Relaxed surfaces of Cs3ZnF5 (I4/mcm)

Miller indices refer to the conventional cell with roughly a = 8.0 Å, c = 12.5 Å. A slab's termination, or an adsorbate's site, needn't be the most stable one. Unless it was free, the lattice is the bulk crystal's, which may come from another functional.

A (101) slab (24 Cs, 40 F and 8 Zn atoms), relaxed in r2SCAN with the first 30 atoms held:
72
Lattice="8.453 0 0 -0.9316 14.062 0 0 0 29.8543" pbc="T T F"
Cs 5.249 0.122 12.744
Cs 0.557 7.153 12.744
F 6.086 7.002 12.948
F 1.394 14.033 12.948
Cs 2.346 3.266 13.243
Zn 4.226 6.782 13.243
Cs 6.107 10.297 13.243
Zn -0.466 13.813 13.243
F 8.069 1.42 13.538
F 3.377 8.451 13.538
Cs 6.573 3.936 13.741
Cs 1.88 10.967 13.741
F 4.066 5.653 14.757
F -0.626 12.684 14.757
F 4.692 2.011 14.927
F 0 9.042 14.927
F 0.626 5.401 15.097
F 4.387 12.432 15.097
Cs 2.812 0.087 16.113
Cs 6.573 7.118 16.113
F 1.315 2.603 16.317
F 5.076 9.634 16.317
Cs 7.038 0.757 16.611
Zn 0.466 4.272 16.611
Cs 2.346 7.788 16.611
Zn 4.226 11.303 16.611
F 7.059 4.052 16.906
F 2.367 11.083 16.906
Cs 4.136 3.901 17.11
Cs -0.557 10.932 17.11
F 0.157 0.018 8.587
F 0.087 10.625 8.741
F 4.5 3.884 8.768
Cs 5.839 12.205 9.154
Cs 1.862 5.048 9.331
F 4.977 0.692 9.675
F 0.353 7.556 9.657
Zn 4.226 2.406 9.911
Zn -0.48 9.27 9.883
Cs 1.401 13.069 9.895
Cs 6.164 5.874 10.133
F 6.092 9.015 10.054
Cs 7.838 1.893 10.332
F 2.367 2.304 10.329
Cs 3.12 9.099 10.356
F -0.025 4.574 11.423
F 5.077 3.032 11.527
F 3.795 11.5 11.473
F 3.424 6.196 11.609
F 0.297 9.832 11.559
F 7.103 13.057 11.748
F 5.111 12.059 18.106
F 1.269 4.857 18.246
F 4.395 1.222 18.295
F -0.384 8.022 18.327
F 4.717 6.48 18.431
F -0.034 13.616 18.382
Cs 1.572 1.955 19.498
F 2.325 8.75 19.525
Cs 5.307 9.161 19.523
Cs 6.981 5.18 19.721
F 7.053 2.039 19.801
Zn 0.466 8.648 19.944
Zn 5.173 1.784 19.972
Cs 2.359 12.047 19.959
F 4.339 3.498 20.197
F -0.285 10.362 20.18
Cs 2.831 6.006 20.523
Cs 6.375 12.911 20.7
F 4.605 0.429 21.113
F 0.192 7.17 21.086
F 4.536 11.036 21.268

A (101) slab (12 Cs, 20 F and 4 Zn atoms), relaxed in r2SCAN with the first 15 atoms held:
36
Lattice="7.9736 0 0 -3.9868 7.4537 0 0 0 29.6846" pbc="T T F"
Cs 5.39 4.571 12.744
F -1.071 2.064 12.948
Zn 0 0.528 13.243
Cs 3.987 0.528 13.243
F 2.916 6.446 13.538
Cs 1.403 3.939 13.741
F 1.071 0.919 14.757
F 3.987 3.189 14.927
F -1.071 5.459 15.097
Cs 6.57 2.438 16.113
F 1.071 7.386 16.317
Zn 0 5.85 16.611
Cs 3.987 5.85 16.611
F 1.071 4.313 16.906
Cs 2.584 1.807 17.11
F 3.881 7.444 8.728
F 2.448 2.539 8.889
Cs -1.556 6.763 9.236
F 5.096 4.052 9.822
Cs -0.301 2.408 9.891
Zn 3.911 2.575 10.039
Cs 2.313 5.684 9.964
F 4.844 0.959 10.353
F 3.091 3.01 11.747
F -0.004 5.352 11.742
F 1.226 0.121 11.889
F -0.882 6.225 18.304
F 5.007 3.222 18.544
F 0.025 1.065 18.682
Cs 5.426 0.335 19.369
Cs 0.153 3.721 19.718
F 2.968 5.251 19.953
Zn 4.082 3.706 20.152
F 3.005 2.161 20.447
Cs -2.535 7.043 20.566
F 5.551 4.177 21.249

A (112) slab (18 Cs, 30 F and 6 Zn atoms), relaxed in r2SCAN with the first 22 atoms held:
54
Lattice="8.453 0 0 0 11.2763 0 0 0 28.9822" pbc="T T F"
Cs 7.038 0 12.391
Cs 2.812 0.835 12.391
Cs 2.812 4.804 12.391
Cs 7.038 5.638 12.391
F 5.319 2.819 12.602
F 4.309 6.943 13.731
F 4.309 9.972 13.731
Cs 1.488 8.457 13.869
F 7.018 8.457 14.123
F 0.932 0 14.491
Zn 5.158 2.819 14.491
F 0.932 5.638 14.491
Zn 5.158 8.457 14.491
F 3.299 2.819 14.859
Cs 0.375 2.819 15.113
F 6.008 1.305 15.252
F 6.008 4.333 15.252
F 4.998 8.457 16.38
Cs 3.278 0 16.591
Cs 3.278 5.638 16.591
Cs 7.504 6.473 16.591
Cs 7.504 10.442 16.591
Cs 6.809 6.54 8.37
F 0.627 8.524 8.488
Cs 1.824 11.248 8.558
F 7.852 4.282 9.549
F 7.927 1.273 9.726
Cs 5.199 2.701 9.673
F 2.225 2.652 9.845
F 4.223 11.191 10.043
F 4.938 5.672 10.233
Zn 0.387 2.852 10.272
Zn 0.395 8.453 10.362
F 6.99 8.326 10.714
Cs 4.091 8.409 10.88
F 1.269 7.006 11.21
F 1.198 9.988 11.153
F 0.367 2.899 12.178
F 1.496 8.377 16.805
F 0.666 1.288 17.829
F 0.594 4.271 17.772
Cs 6.225 2.867 18.102
F 3.326 2.951 18.269
Zn 1.468 2.823 18.621
F 5.378 5.604 18.749
Zn 1.477 8.424 18.71
F 6.093 0.085 18.939
F 8.091 8.624 19.137
Cs 5.117 8.575 19.309
F 2.389 10.004 19.257
F 2.464 6.994 19.433
Cs 0.039 0.028 20.424
F 1.236 2.753 20.494
Cs 3.507 4.737 20.612

A (100) slab (18 Cs, 30 F and 6 Zn atoms), relaxed in r2SCAN:
54
Lattice="7.9736 0 0 0 12.5959 0 0 0 27.1601" pbc="T T F"
Cs 6.754 0 8.259
Cs 1.219 6.298 8.259
F 1.188 2.062 8.619
F 6.785 4.236 8.619
F 6.785 8.36 8.619
F 1.188 10.534 8.619
F 4.331 0 9.599
Zn 0 3.149 9.598
F 3.643 6.298 9.599
Zn 0 9.447 9.598
Cs 3.987 3.149 9.706
Cs 3.987 9.447 9.706
F 6.969 1.908 10.635
F 1.005 4.39 10.635
F 1.005 8.206 10.635
F 6.969 10.688 10.635
Cs 1.588 0 10.855
Cs 6.386 6.298 10.855
Cs 5.465 0 12.253
Cs 2.509 6.298 12.253
F 2.916 2.046 12.476
F 5.057 4.252 12.476
F 5.057 8.344 12.476
F 2.916 10.55 12.476
F 0 0 13.58
Cs 0 3.149 13.58
Zn 3.987 3.149 13.58
F 0 6.298 13.58
Cs 0 9.447 13.58
Zn 3.987 9.447 13.58
F 5.057 2.046 14.684
F 2.916 4.252 14.684
F 2.916 8.344 14.684
F 5.057 10.55 14.684
Cs 2.509 0 14.907
Cs 5.465 6.298 14.907
Cs 6.386 0 16.305
Cs 1.588 6.298 16.305
F 1.005 1.908 16.525
F 6.969 4.39 16.525
F 6.969 8.206 16.525
F 1.005 10.688 16.525
Cs 3.987 3.149 17.454
Cs 3.987 9.447 17.454
F 3.643 0 17.561
Zn 0 3.149 17.562
F 4.331 6.298 17.561
Zn 0 9.447 17.562
F 6.785 2.062 18.542
F 1.188 4.236 18.542
F 1.188 8.36 18.542
F 6.785 10.534 18.542
Cs 1.219 0 18.901
Cs 6.754 6.298 18.901

A (110) slab (12 Cs, 20 F and 4 Zn atoms), relaxed in r2SCAN with the first 10 atoms held:
36
Lattice="8.453 0 0 -0.9316 8.4015 0 0 0 26.8217" pbc="T T F"
F 7.138 4.961 12.523
F 4.144 7.641 12.523
Cs 1.88 2.1 12.994
F 0 0 13.828
Cs 6.107 2.1 13.828
F 3.761 4.201 13.828
Cs 1.415 6.301 13.828
Cs 5.641 6.301 14.663
F 3.377 0.761 15.133
F 0.384 3.44 15.133
F 0.146 0.163 8.336
F 3.615 4.038 8.336
Cs 6.107 2.1 8.449
Cs 1.415 6.301 8.449
Cs 1.88 2.1 9.104
F 7.394 4.732 9.392
F 3.888 7.87 9.392
Cs 4.362 4.872 10.94
Cs 6.92 7.73 10.94
Zn 4.182 0.039 11.074
F 4.38 1.93 11.094
F 7.833 2.271 11.094
Zn -0.422 4.161 11.074
F 1.436 4.567 11.094
F 1.393 8.036 11.094
Zn 4.225 0.001 16.682
F 6.13 0.199 16.692
Cs 0.597 0.667 16.652
Cs 3.163 3.534 16.652
F 6.083 4.001 16.692
Zn -0.465 4.2 16.682
F -0.478 6.115 16.692
F 3.307 6.487 16.692
F 3.282 0.846 18.048
F 0.479 3.355 18.048
Cs 5.641 6.301 18.493
